Relaxed surfaces of Sn3Se4 (Cmmm)

Miller indices refer to the conventional cell with roughly a = 8.7 Å, b = 11.8 Å, c = 4.0 Å. A slab's termination, or an adsorbate's site, needn't be the most stable one. Unless it was free, the lattice is the bulk crystal's, which may come from another functional.

A (110) slab (16 Se and 12 Sn atoms), relaxed in r2SCAN+rVV10:
28
Lattice="7.09 0 0 0 8.0268 0 0 0 27.7604" pbc="T T F"
Sn 5.901 2.007 7.275
Se 1 2.007 8.847
Se 4.879 4.024 8.792
Se 4.879 8.016 8.792
Se 1.09 6.02 8.967
Sn 3.639 2.007 10.37
Sn 7.051 4.047 10.51
Sn 3.393 6.02 10.473
Sn 7.051 7.993 10.51
Se 5.859 2.007 12.029
Se 2.267 0.007 12.14
Se 2.267 4.007 12.14
Se 5.973 6.02 12.154
Sn 1.129 6.02 13.806
Sn 1.07 2.007 13.954
Se 3.317 2.007 15.607
Se 7.022 4.02 15.62
Se 7.022 8.02 15.62
Se 3.43 6.02 15.731
Sn 2.238 0.033 17.25
Sn 5.896 2.007 17.287
Sn 2.238 3.98 17.25
Sn 5.65 6.02 17.391
Se 1.11 2.007 18.794
Se 1.2 6.02 18.914
Se 4.411 0.011 18.968
Se 4.411 4.002 18.968
Sn 3.388 6.02 20.485

A (110) slab (8 Se and 6 Sn atoms), relaxed in r2SCAN+rVV10 with the first 7 atoms held:
14
Lattice="4.0134 0 0 0 7.09 0 0 0 26.0788" pbc="T T F"
Sn 0 0 10.51
Sn 2.007 3.545 10.51
Se 2.007 5.927 12.112
Se 0 2.327 12.199
Sn 2.007 1.1 13.88
Se 2.007 3.362 15.648
Se 0 6.962 15.562
Sn 2.007 6.081 7.183
Se 0 4.798 8.579
Se 2.007 1.122 8.768
Sn 0 2.214 17.22
Sn 2.007 5.739 17.371
Se 2.007 1.089 18.736
Se 0 4.481 18.779

A (100) slab (32 Se and 24 Sn atoms), relaxed in r2SCAN+rVV10:
56
Lattice="8.0268 0 0 0 11.4771 0 0 0 30.9351" pbc="T T F"
Sn 6.02 2.676 7.308
Sn 2.007 8.801 7.308
Se 2.007 0 7.44
Se 6.02 0 7.44
Se 4.022 2.746 9.183
Se 8.019 2.746 9.183
Se 0.008 8.731 9.183
Se 4.005 8.731 9.183
Sn 0 0 9.337
Sn 4.013 0 9.337
Sn 6.02 2.9 11.196
Sn 2.007 8.577 11.196
Se 6.02 0.043 11.265
Se 2.007 5.697 11.34
Se 6.02 5.78 11.34
Se 2.007 11.434 11.265
Sn 2.007 2.869 11.388
Sn 6.02 8.608 11.388
Se 0.011 2.874 13.368
Se 4.003 2.874 13.368
Sn 0 5.739 13.358
Sn 4.013 5.739 13.358
Se 4.024 8.603 13.368
Se 8.016 8.603 13.368
Se 2.007 5.703 15.345
Se 6.02 5.774 15.345
Sn 2.007 2.879 15.422
Sn 6.02 8.598 15.422
Sn 6.02 2.86 15.513
Sn 2.007 8.617 15.513
Se 6.02 0.036 15.59
Se 2.007 11.441 15.59
Sn 0 0 17.577
Sn 4.013 0 17.577
Se 4.024 2.865 17.567
Se 8.016 2.865 17.567
Se 0.011 8.612 17.567
Se 4.003 8.612 17.567
Sn 6.02 2.869 19.547
Sn 2.007 8.608 19.547
Se 6.02 0.042 19.595
Se 2.007 11.435 19.595
Sn 2.007 2.839 19.739
Se 2.007 5.696 19.67
Se 6.02 5.781 19.67
Sn 6.02 8.639 19.739
Sn 0 5.739 21.599
Sn 4.013 5.739 21.599
Se 0.008 2.993 21.752
Se 4.005 2.993 21.752
Se 4.022 8.484 21.752
Se 8.019 8.484 21.752
Se 2.007 5.739 23.495
Se 6.02 5.738 23.495
Sn 2.007 3.062 23.627
Sn 6.02 8.415 23.627

A (310) slab (16 Se and 12 Sn atoms), relaxed in r2SCAN+rVV10 with the first 12 atoms held:
28
Lattice="4.0134 0 0 0 17.712 0 0 0 26.9964" pbc="T T F"
Sn 2.007 2.299 11.762
Sn 0 11.155 11.762
Se 0 13.95 12.438
Se 2.007 5.064 12.536
Sn 2.007 7.877 13.111
Se 2.007 10.69 13.686
Se 0 1.804 13.784
Sn 0 4.599 14.46
Sn 2.007 13.455 14.46
Se 0 7.393 15.136
Se 2.007 16.22 15.234
Sn 2.007 1.321 15.809
Se 2.007 0.096 7.327
Sn 2.007 2.728 7.612
Se 0 14.706 8.675
Sn 0 17.385 9.207
Se 0 2.614 9.534
Se 2.007 11.635 9.964
Sn 2.007 14.305 10.468
Se 2.007 17.095 11.127
Se 0 8.508 11.272
Se 0 12.976 16.272
Se 2.007 4.255 16.5
Sn 2.007 6.883 17.004
Sn 0 15.562 17.069
Se 0 0.676 18.007
Se 2.007 15.151 18.947
Sn 2.007 17.663 19.783

A (201) slab (16 Se and 12 Sn atoms), relaxed in r2SCAN+rVV10:
28
Lattice="8.1471 0 0 0.063 8.1469 0 0 0 23.0907" pbc="T T F"
Se 5.816 5.771 6.719
Se 2.236 2.219 7.026
Se 6.043 2.069 7.244
Se 2.115 6.027 7.244
Sn 8.08 4.073 7.277
Sn 4.135 8.048 7.277
Sn 4.072 4.04 7.542
Sn 6.118 1.952 9.994
Se 8.085 4.099 10.017
Sn 1.999 6.103 9.994
Se 4.161 8.053 10.017
Se 4.098 4.066 10.144
Se 8.133 8.071 10.07
Sn 1.998 1.982 10.151
Se 6.089 6.042 12.946
Sn 8.189 8.126 12.939
Se 2.054 2.038 13.02
Sn 4.006 0.01 13.097
Se 6.026 2.055 13.073
Sn 0.041 4.006 13.097
Se 2.102 6.01 13.073
Sn 6.116 6.069 15.549
Sn 6.052 2.061 15.813
Se 8.072 4.082 15.847
Sn 2.108 6.036 15.813
Se 4.144 8.04 15.847
Se 7.951 7.89 16.064
Se 4.371 4.338 16.372
